Relaxed structures: amorphous Hf61Ba39 oxide

A learned potential made each cell by melting and quenching, and DFT then relaxed it at 0 K.

A cell of the glass, with its volume free (Ba15Hf23O61), relaxed in r2SCAN+rVV10:
99
Lattice="11.7218 0 0 0 11.7218 0 0 0 11.7218" pbc="T T T"
O 11.679 1.359 0.092
O 1.413 10.475 0.061
O 2.636 1.636 0.32
O 6.933 5.059 0.34
Ba 2.835 6.127 0.373
Ba 10.75 8.651 0.419
Ba 6.427 8.563 0.763
O 4.59 4.155 0.992
Ba 9.393 4.86 1.031
Hf 2.807 9.337 1.054
O 1.617 3.999 1.213
Hf 1.093 0.258 1.504
O 4.538 10.211 1.496
Ba 8.827 0.085 1.946
Hf 3.264 2.814 1.927
Hf 6.073 5.312 2.143
O 4.873 6.847 2.115
O 2.104 7.835 2.141
O 7.638 6.623 2.29
O 4.986 1.926 2.647
O 2 10.47 2.561
O 11.236 0.033 2.678
O 10.43 7.032 2.706
O 2.136 1.365 2.804
O 7.439 3.837 2.958
O 8.729 9.365 3.046
O 10.512 3.526 3.113
Ba 0.724 5.575 3.294
O 2.692 3.767 3.649
Hf 8.769 7.52 3.641
Ba 3.93 11.514 3.797
O 7.89 1.52 4.029
Hf 6.2 2.608 4.066
Ba 0.062 9.609 4.144
O 5.38 4.703 4.182
Hf 9.059 3.373 4.383
Ba 4.06 7.876 4.356
Ba 0.596 1.851 4.609
O 8.855 5.343 4.951
O 6.805 7.238 4.979
Hf 3.637 4.252 5.308
O 4.57 2.281 5.437
O 2.605 5.971 5.353
O 1.636 11.382 5.441
O 9.445 7.873 5.719
O 7.213 3.417 5.8
O 10.084 2.565 5.886
Hf 6.635 5.333 5.858
O 0.026 5.502 5.878
O 1.713 8.5 5.949
O 4.167 10.161 5.975
Ba 8.783 0.258 6.163
O 7.046 10.178 6.251
O 10.591 10.409 6.422
Hf 9.958 6.021 6.546
Hf 7.541 8.32 6.592
O 4.916 5.055 6.806
O 2.601 3.416 6.883
Hf 1.479 6.742 6.865
Hf 2.345 10.297 6.91
O 7.802 6.265 7.294
Hf 3.98 1.808 7.39
O 5.597 0.677 7.581
O 5.802 8.229 7.616
Hf 5.472 10.358 7.569
O 11.262 7.223 7.816
Ba 11.715 3.168 7.86
Hf 10.764 9.183 7.902
O 2.648 0.465 7.957
O 3.164 6.803 8.059
O 0.936 9.677 8.234
O 9.918 4.985 8.252
O 8.617 8.641 8.375
Ba 7.456 2.428 8.484
O 1.193 5.348 8.481
Hf 3.229 4.669 8.604
O 3.812 9.662 8.574
O 4.599 3.075 8.793
O 8.931 0.351 8.855
Hf 4.478 7.833 9.271
Hf 7.875 6.463 9.364
O 6.404 10.445 9.42
O 7.099 4.678 9.498
O 2.11 3.321 9.746
Hf 11.291 5.941 9.723
Hf 8.406 10.392 9.709
Ba 0.59 11.636 9.709
O 10.451 9.865 9.757
O 4.317 5.538 10.043
O 6.371 7.459 10.101
O 9.478 6.643 10.548
O 11.256 4.149 10.653
Ba 4.713 0.238 10.87
O 6.252 2.219 10.866
Hf 5.69 4.08 10.855
O 0.515 6.948 11.062
O 3.774 8.39 11.105
Hf 1.046 2.98 11.376
O 8.388 10.275 11.663

A cell of the glass, with its volume free (Ba15Hf24O63), relaxed in r2SCAN+rVV10:
102
Lattice="11.9424 0 0 0 11.9424 0 0 0 11.9424" pbc="T T T"
O 2.213 8.429 0.195
O 11.5 3.206 0.302
O 5.003 6.101 0.361
Hf 0.372 7.987 0.364
O 7.05 4.375 0.791
O 0.579 6.048 0.884
Hf 3.62 1.629 0.98
O 1.418 1.515 1.118
O 5.297 0.587 1.301
O 7.738 7.517 1.338
Hf 7.639 9.465 1.631
O 11.647 11.084 1.56
O 3.098 11.39 1.591
O 9.15 10.94 1.756
Ba 2.935 5.161 1.875
Hf 6.553 5.949 1.954
O 5.734 9.804 1.954
Hf 11.776 2.601 2.253
Ba 10.18 5.69 2.34
O 11.481 8.294 2.298
Hf 1.34 11.769 2.483
O 3.504 2.675 2.585
O 9.956 2.881 2.803
Hf 4.738 11.245 2.949
O 0.651 4.077 3.224
O 5.062 5.743 3.211
Hf 10.532 10.132 3.158
O 7.894 5.599 3.435
O 0.475 1.235 3.577
O 8.437 9.484 3.576
O 0.948 10.199 3.754
Ba 7.753 3.103 3.917
O 1.878 6.558 3.859
O 6.24 0.017 4.089
O 3.086 0.089 4.145
Hf 0.459 7.999 4.183
O 4.151 9.654 4.264
O 9.996 11.643 4.287
Hf 8.074 11.256 4.696
O 11.359 6.375 4.794
Hf 0.931 5.028 4.92
O 10.752 8.969 4.851
Ba 3.912 2.591 5.005
Hf 2.533 10.289 5.127
Ba 4.168 6.939 5.251
Ba 8.715 7.403 5.449
O 8.181 1.051 5.727
Ba 11.021 1.513 5.683
O 2.723 4.639 5.728
O 1.69 8.559 5.713
O 9.267 3.43 6.099
O 7.683 10.276 6.322
O 0.035 4.098 6.502
Ba 5.373 11.841 6.699
O 6.26 2.953 6.971
O 2.915 10.792 7.034
O 6.288 6.175 7.109
O 5.123 8.755 7.142
Hf 8.163 2.189 7.379
O 10.029 6.497 7.505
O 3.295 1.514 7.594
Hf 10.258 4.588 7.584
O 10.324 10.904 7.555
Ba 11.853 8.503 7.903
Ba 2.156 3.781 8.195
Hf 8.472 10.682 8.187
O 7.303 0.396 8.347
O 9.961 1.68 8.253
Hf 6.356 4.511 8.308
Hf 3.624 9.251 8.293
O 8.396 4.045 8.402
O 2.315 7.855 8.424
Hf 6.269 7.629 8.515
O 7.859 8.813 8.666
Hf 2.448 0.258 8.861
O 0.839 10.954 8.882
Hf 11.107 0.203 9.062
O 0.791 1.61 9.082
O 4.579 4.715 9.298
O 11.123 4.283 9.366
O 4.03 10.978 9.412
O 4.782 8.267 9.708
O 6.791 6.086 9.778
O 9.426 11.276 9.941
O 6.644 3.165 10.018
Ba 2.933 6.495 10.421
Ba 5.765 0.92 10.479
O 0.13 7.008 10.461
Ba 8.937 7.481 10.736
O 2.762 1.075 10.809
O 1.585 3.958 10.804
Ba 9.067 3.152 10.955
O 11.212 0.664 11.11
Hf 0.914 2.056 11.108
Hf 11.766 5.11 11.118
Hf 5.653 4.525 11.224
O 10.888 9.223 11.502
O 8.105 9.905 11.707
O 9.903 5.387 11.752
Ba 4.24 9.723 11.81
O 4.433 3.103 11.858
Hf 10.06 10.919 11.881

A cell of the glass, with its volume free (Ba15Hf23O61), relaxed in r2SCAN+rVV10:
99
Lattice="11.6538 0 0 0 11.6538 0 0 0 11.6538" pbc="T T T"
O 0.423 2.679 0.035
Hf 1.692 6.438 0.136
O 4.849 0.047 0.158
Ba 2.197 11.598 0.328
O 3.88 6.882 0.432
O 7.921 4.56 0.64
O 7.549 10.582 0.619
Ba 11.147 9.339 0.8
O 5.917 2.653 0.878
Hf 6.512 0.684 0.985
O 7.297 7.236 1.097
O 3.105 2.472 1.319
O 0.077 5.388 1.284
Hf 1.446 3.66 1.443
Hf 6.395 5.597 1.491
O 1.566 7.839 1.55
O 9.995 1.726 1.649
O 4.388 9.067 2.146
O 2.369 5.391 2.175
O 0.668 11.254 2.239
Hf 3.556 7.346 2.416
Ba 9.624 4.157 2.586
O 6.222 0.637 2.877
Ba 8.295 9.069 2.943
O 0.73 2.797 3.047
O 5.03 6.087 2.969
Hf 11.153 0.918 3.128
Hf 0.694 6.516 3.097
O 7.192 4.766 3.263
O 10.795 7.733 3.299
Ba 4.599 2.977 3.36
O 9.933 11.132 3.788
O 2.235 7.403 4.082
Ba 4.514 10.645 4.1
O 6.729 7.723 4.316
O 10.153 2.454 4.451
O 0.25 5.113 4.494
Ba 8.021 1.071 4.567
Hf 6.291 5.754 4.818
O 0.63 0.995 5.017
O 3.877 1.345 5.066
Ba 0.169 9.705 5.07
Hf 0.244 3.174 5.227
O 4.771 4.634 5.318
O 6.899 10.572 5.429
O 2.533 10.599 5.729
Hf 2.277 0.944 6.121
Hf 6.754 8.649 6.087
Ba 10.182 6.123 6.249
O 8.818 8.46 6.18
O 7.615 5.086 6.29
Ba 2.813 6.101 6.417
O 1.934 2.95 6.455
O 5.801 6.907 6.66
O 4.933 9.654 6.741
O 10.957 3.736 6.848
O 7.063 1.322 6.911
Ba 5.063 3.018 7.266
Hf 6.308 11.234 7.371
O 2.267 8.387 7.616
O 4.412 0.425 7.714
Hf 3.176 10.093 7.653
Ba 9.102 2.539 7.895
O 1.502 11.566 7.89
O 0.4 6.314 8.013
O 11.159 9.209 7.954
O 7.199 9.439 7.97
Hf 6.998 6.011 8.086
Hf 9.122 8.935 8.169
O 8.729 6.884 8.464
O 9.371 11.058 8.516
O 3.818 4.772 8.658
Ba 1.125 3.596 8.958
Hf 0.862 7.913 9.018
Hf 11.461 11.154 9.021
O 7.186 4.295 9.054
O 11.167 1.495 9.332
O 5.825 6.93 9.503
O 6.555 11.403 9.472
O 3.722 10.315 9.629
Hf 4.609 0.47 9.78
O 5.58 2.331 10.005
O 2.5 7.068 9.973
Hf 4.221 5.983 10.125
O 3.086 1.758 10.208
O 0.79 9.919 10.212
O 8.919 9.027 10.269
O 9.356 3.42 10.415
Hf 8.4 10.967 10.436
O 0.068 7.222 10.832
Hf 7.262 3.317 10.856
Ba 9.321 6.307 10.947
O 10.302 11.443 11.023
O 8.031 1.371 11.216
O 2.593 4.55 11.238
Hf 10.313 1.865 11.261
Hf 4.13 3.077 11.36
O 5.407 4.787 11.374
Ba 5.533 8.968 11.372

A cell of the glass, with its volume free (Ba15Hf24O63), relaxed in r2SCAN+rVV10:
102
Lattice="11.8082 0 0 0 11.8082 0 0 0 11.8082" pbc="T T T"
O 9.018 9.25 0.092
O 2.179 7.376 0.165
Hf 1.603 9.392 0.152
O 6.1 7.053 0.35
O 3.366 10.142 0.426
Hf 10.16 7.648 0.491
O 11.637 5.976 0.615
Ba 1.812 2.994 0.841
O 7.431 4.255 0.872
O 10.738 1.92 1.115
Hf 5.742 3.108 1.295
O 0.648 10.7 1.335
O 6.595 1.38 1.589
Ba 9.982 4.312 1.714
Hf 6.983 6.049 1.781
Ba 7.898 10.805 1.874
O 8.889 6.603 2.002
Ba 4.535 8.554 1.957
Hf 1.1 6.698 2.081
O 2.494 5.258 2.296
O 11.124 8.222 2.279
Ba 3.244 0.059 2.429
O 4.042 2.667 2.49
O 5.447 4.852 2.518
O 1.838 8.512 2.501
Hf 11.033 1.293 2.948
O 10.37 11.172 3.012
O 1.095 1.236 3.15
Hf 0.295 9.816 3.156
O 6.458 7.152 3.399
O 5.764 10.714 3.425
Hf 3.747 4.402 3.592
O 0.09 5.812 3.586
O 10.841 3.217 3.813
Ba 6.084 1.415 4.201
O 8.32 9.634 4.231
O 2.022 10.498 4.262
Ba 9.4 7.311 4.457
O 4.62 8.699 4.714
O 10.026 1.072 4.9
O 7.811 3.258 4.883
O 2.252 3.555 4.893
O 3.617 6.027 4.944
Hf 0.381 4.438 5.018
Hf 5.44 6.901 5.132
Hf 6.466 9.922 5.125
O 11.277 9.887 5.067
O 5.023 3.722 5.213
Hf 9.551 10.92 5.166
O 3.793 1.002 5.585
Hf 9.651 2.947 5.604
O 10.131 4.978 5.736
Hf 3.16 9.759 5.713
O 7.521 11.62 5.719
Ba 0.998 0.687 5.918
O 6.85 5.637 5.912
O 6.892 8.152 6.165
Hf 3.576 2.9 6.429
O 11.582 2.968 6.416
O 2.188 8.251 6.442
O 5.009 10.416 6.524
Hf 6.692 3.739 6.573
O 0.819 5.631 6.592
O 10.518 7.77 6.85
Hf 2.732 6.397 7.024
O 9.655 11.058 7.196
O 5.421 2.282 7.275
O 8.446 2.589 7.313
O 4.747 6.901 7.289
Hf 10.637 6.013 7.443
O 2.604 10.846 7.354
Hf 4.592 0.315 7.511
O 3.124 4.45 7.644
Hf 6.919 6.759 7.717
Hf 8.292 0.569 7.882
O 2.813 1.69 7.936
Ba 0.07 9.532 7.872
O 8.741 6.035 8.101
O 6.479 0.014 8.299
O 6.466 4.791 8.375
O 0.275 0.41 8.49
Ba 0.822 3.246 8.811
O 2.246 6.929 8.977
Hf 2.055 0.209 9.34
O 11.315 5.557 9.318
O 6.585 7.974 9.295
Ba 4.092 9.03 9.352
O 4.097 11.622 9.41
O 8.713 0.905 9.762
Ba 4.318 4.983 9.939
Ba 8.485 4.358 9.992
O 1.565 10.187 10.11
Hf 0.972 6.404 10.526
Ba 6.12 0.437 10.809
O 1.492 1.398 10.793
O 1.863 4.662 10.753
Ba 10.861 0.081 11.01
O 11.65 8.235 11.025
Hf 7.346 8.264 11.094
O 8.759 6.695 11.167
O 4.931 2.961 11.381
O 6.327 9.807 11.754

A cell of the glass, with its volume free (Ba15Hf23O61), relaxed in r2SCAN+rVV10:
99
Lattice="11.6651 0 0 0 11.6651 0 0 0 11.6651" pbc="T T T"
Ba 1.984 11.022 0.041
O 10.622 11.527 0.15
Hf 4.703 3.711 0.241
O 6.039 5.148 0.248
Hf 0.665 3.102 0.264
O 9.757 8.542 0.572
O 5.667 2.206 0.901
Ba 10.721 6.148 0.997
Hf 9.158 10.311 1.09
O 4.897 8.742 1.217
O 10.549 2.949 1.346
O 2.278 7.507 1.353
O 1.018 1.37 1.479
Ba 5.798 11.336 1.606
O 1.156 4.413 1.689
Ba 7.053 7.464 1.775
Ba 7.888 3.451 1.933
O 8.71 0.771 2.003
Hf 10.772 1.082 1.981
O 4.017 4.646 2.041
O 3.301 10.759 2.243
Hf 3.498 8.684 2.513
Hf 2.211 5.879 2.573
Ba 3.057 2.238 2.846
O 10.71 10.649 2.773
O 8.011 9.99 2.86
O 9.092 6.069 2.952
O 0.664 6.489 3.572
O 3.715 6.875 3.607
O 5.587 3.231 3.894
O 6.492 6.027 3.929
O 1.682 9.633 3.933
Hf 8.747 11.635 3.921
O 10.535 1.155 4.011
Hf 4.783 5.095 4.035
Ba 10.354 8.068 4.033
O 4.755 0.548 4.1
Ba 11.391 4.076 4.181
O 4.541 9.27 4.272
O 2.704 4.507 4.359
Hf 3.348 10.856 4.441
O 1.727 0.558 4.467
O 8.675 3.626 4.452
Hf 0.131 10.919 4.574
Hf 8.316 5.557 4.779
O 7.291 0.73 4.976
Hf 5.63 1.908 5.326
O 9.507 10.597 5.432
O 10.232 5.804 5.588
Ba 6.699 9.402 5.746
O 8.35 7.494 5.816
Ba 2.021 7.901 5.964
O 0.038 9.428 5.972
O 3.677 2.105 6.066
O 1.093 2.954 6.085
O 4.805 4.727 6.146
O 11.622 0.317 6.446
Hf 2.807 4.051 6.368
Hf 1.791 1.14 6.467
O 3.049 10.809 6.466
Ba 9.269 2.417 6.648
O 7.853 5.081 6.806
O 2.006 5.701 7.024
O 6.419 2.436 7.138
Hf 10.471 10.396 7.344
Hf 9.598 6.632 7.362
Hf 6.264 4.426 7.699
O 9.601 8.713 7.948
O 11.522 6.899 7.972
O 10.539 4.442 8.098
O 5.601 10.436 8.102
O 2.4 0.807 8.32
O 9.322 0.1 8.401
O 2.279 3.604 8.443
Hf 3.71 10.838 8.517
Hf 0.841 5.227 8.641
O 5.696 5.905 8.919
O 11.613 10.668 9.063
O 7.524 3.896 9.274
O 8.878 6.274 9.254
Ba 7.591 9.347 9.447
O 2.853 9.424 9.533
Ba 6.771 1.364 9.707
Hf 2.953 2.2 9.715
Hf 9.56 4.174 9.843
Hf 10.722 0.602 9.934
O 4.733 3.171 9.896
O 1.644 6.348 10.003
Ba 0.039 8.319 9.979
O 9.525 2.196 10.078
O 4.01 0.409 10.185
O 0.794 1.635 10.347
Hf 7.152 5.835 10.353
O 11.494 4.405 10.604
Ba 3.952 7.334 10.644
O 6.747 7.639 10.925
O 8.745 5.006 11.53
O 7.723 10.77 11.517
O 2.736 2.975 11.626

A cell of the glass, with its volume free (Ba15Hf24O63), relaxed in r2SCAN+rVV10:
102
Lattice="11.7984 0 0 0 11.7984 0 0 0 11.7984" pbc="T T T"
Ba 4.5 7.837 0.146
Hf 2.819 11.346 0.144
Hf 6.998 3.382 0.332
Hf 6.034 0.084 0.385
Hf 11.177 9.148 0.426
Hf 7.976 9.422 0.429
O 0.106 7.342 0.587
O 1.399 4.06 1.017
Ba 9.545 1.176 1.131
Hf 3.379 4.463 1.087
O 2.892 9.594 1.097
O 9.565 10.372 1.137
O 5.218 3.523 1.222
O 8.301 7.479 1.312
O 1.119 0.051 1.421
O 4.272 0.372 1.446
O 6.621 10.276 1.606
Hf 1.496 2.125 1.75
O 6.823 1.331 1.824
O 8.227 3.689 1.872
Ba 10.751 5.097 1.941
O 3.461 6.034 2.238
O 11.316 2.524 2.367
O 11.599 9.494 2.388
O 5.507 7.618 2.548
O 3.182 2.816 2.569
Ba 1.451 7.675 2.731
Hf 4.992 1.909 2.826
Hf 7.409 7.104 3.067
Hf 0.634 11.077 3.232
Ba 4.506 10.089 3.351
O 1.287 1.215 3.723
O 8.845 5.78 3.737
Hf 7.799 4.043 3.832
Ba 8.203 11.045 3.822
O 6.29 5.557 3.993
O 0.337 5.655 4.039
Hf 4.485 6.482 3.999
O 6.071 3.003 4.068
O 10.771 0.09 4.171
O 7.786 8.567 4.213
O 4.757 0.691 4.398
Hf 11.314 2.088 4.382
O 1.915 10.185 4.39
O 9.387 2.872 4.471
O 2.626 6.922 4.853
O 3.818 4.663 4.985
O 4.965 8.061 5.186
Hf 1.735 5.137 5.253
O 6.284 10.557 5.331
O 0.887 3.225 5.407
Ba 2.488 0.971 6.04
Hf 5.412 3.934 6.025
O 7.504 4.02 5.954
Hf 6.762 8.681 6.123
O 7.816 0.935 6.179
Ba 9.487 6.513 6.315
Hf 5.836 0.365 6.394
O 10.812 1.859 6.504
Ba 2.776 8.778 6.468
Hf 8.818 2.633 6.563
O 8.716 9.224 6.599
O 4.881 2.152 6.682
O 7.062 6.83 6.685
Ba 10.503 11.05 6.747
O 1.012 5.267 7.106
O 4.143 11.174 7.178
Hf 0.164 3.478 7.43
O 9.965 4.205 7.422
O 4.875 4.605 7.757
O 0.925 10.653 7.823
O 5.98 9.187 8.016
O 1.659 2.369 8.119
O 6.292 0.162 8.537
O 8.046 2.786 8.475
Ba 5.857 6.549 8.831
O 9.468 0.234 9.03
O 0.605 7.916 9.023
Ba 8.434 9.535 9.004
Hf 4.671 10.476 8.988
O 3.433 8.85 9.14
O 8.622 6.036 9.167
Ba 3.985 2.8 9.339
O 11.309 3.516 9.443
Hf 1.493 9.576 9.356
Hf 9.389 4.115 9.511
Hf 7.796 1.103 9.601
Ba 0.37 1.008 9.839
O 2.779 11.346 9.873
Ba 0.859 5.802 10.369
O 6.177 1.777 10.944
O 8.682 2.598 10.944
O 7.015 8.173 10.854
O 0.556 10.257 11.032
O 3.513 5.258 11.098
Hf 8.523 6.604 11.111
O 9.615 8.46 11.067
O 4.859 10.678 11.062
O 7.704 11.265 11.098
O 9.944 5.197 11.228
O 7.04 5.166 11.291
O 2.283 1.649 11.7
